Relaxed structures: Hg0.625Mg0.375Te/Cd0.9375Mg0.0625Te on CdTe(001)

Each layer is strained to the substrate's lattice, and an alloy is one quasirandom cell.

A superlattice of the two layers (Cd23Hg17Mg8Te48), relaxed in r2SCAN:
96
Lattice="9.232 0 0 0 9.232 0 0 0 38.9506" pbc="T T T"
Hg 0.006 0.001 0.811
Hg 4.618 0.001 0.806
Mg 4.61 4.616 0.812
Hg 9.231 4.615 0.809
Te 6.926 0 2.442
Te 2.333 4.615 2.417
Te 6.891 4.615 2.407
Te 2.311 0 2.451
Hg 2.311 2.315 4.073
Hg 6.914 2.316 4.062
Hg 2.311 6.916 4.072
Hg 6.914 6.915 4.061
Te 4.618 2.312 5.732
Te 9.224 2.341 5.7
Te 4.618 6.919 5.731
Te 9.224 6.892 5.7
Mg 4.638 0 7.269
Hg 9.21 0 7.297
Mg 4.642 4.616 7.288
Mg 9.209 4.616 7.308
Te 2.315 4.616 8.814
Te 2.346 0 8.859
Te 6.875 0 8.929
Te 6.922 4.616 8.895
Hg 2.333 2.318 10.483
Mg 6.92 2.315 10.475
Hg 2.333 6.913 10.483
Mg 6.921 6.916 10.475
Te 9.213 2.309 12.061
Te 4.66 2.35 12.108
Te 4.66 6.883 12.108
Te 9.214 6.922 12.062
Hg 0.003 0 13.699
Hg 4.627 0.001 13.702
Mg 4.604 4.617 13.724
Hg 9.22 4.615 13.707
Te 2.312 0.001 15.326
Te 6.933 0 15.347
Te 2.32 4.615 15.312
Te 6.889 4.615 15.322
Hg 2.304 2.311 16.958
Hg 6.919 2.314 16.971
Hg 2.304 6.92 16.954
Hg 6.919 6.917 16.967
Te 0 2.31 18.603
Te 4.609 2.309 18.61
Te 0.001 6.922 18.601
Te 4.608 6.923 18.608
Cd 0.001 -0.001 20.226
Cd 4.613 -0.001 20.232
Cd 0.002 4.617 20.231
Cd 4.614 4.617 20.235
Te 2.305 0.002 21.865
Te 6.925 0.001 21.859
Te 2.306 4.614 21.868
Te 6.925 4.615 21.861
Cd 2.306 2.307 23.499
Cd 6.924 2.308 23.491
Cd 2.306 6.925 23.491
Cd 6.924 6.925 23.486
Te 4.619 2.308 25.126
Te 9.227 2.308 25.128
Te 4.617 6.925 25.117
Te 9.229 6.924 25.119
Cd 4.623 4.619 26.751
Cd 9.223 4.618 26.752
Cd 4.624 9.23 26.751
Cd 9.223 9.23 26.752
Te 2.307 4.617 28.372
Te 6.923 4.646 28.398
Te 2.307 9.231 28.371
Te 6.923 9.202 28.398
Cd 2.307 2.308 29.996
Cd 6.924 2.308 29.988
Cd 2.307 6.925 30.004
Mg 6.924 6.924 29.997
Te 4.617 2.307 31.622
Te 9.23 2.306 31.625
Te 4.645 6.925 31.596
Te 9.202 6.926 31.599
Cd 4.618 4.624 33.238
Cd 9.229 4.624 33.24
Cd 4.617 9.224 33.242
Cd 9.229 9.224 33.248
Te 2.308 4.62 34.867
Te 6.923 4.618 34.875
Te 2.31 9.229 34.874
Te 6.92 9.231 34.882
Cd 2.318 2.309 36.498
Cd 6.913 2.309 36.507
Cd 2.317 6.923 36.505
Cd 6.913 6.923 36.51
Te 0.002 2.306 38.118
Te 4.612 2.344 38.15
Te 0.001 6.926 38.122
Te 4.613 6.889 38.153
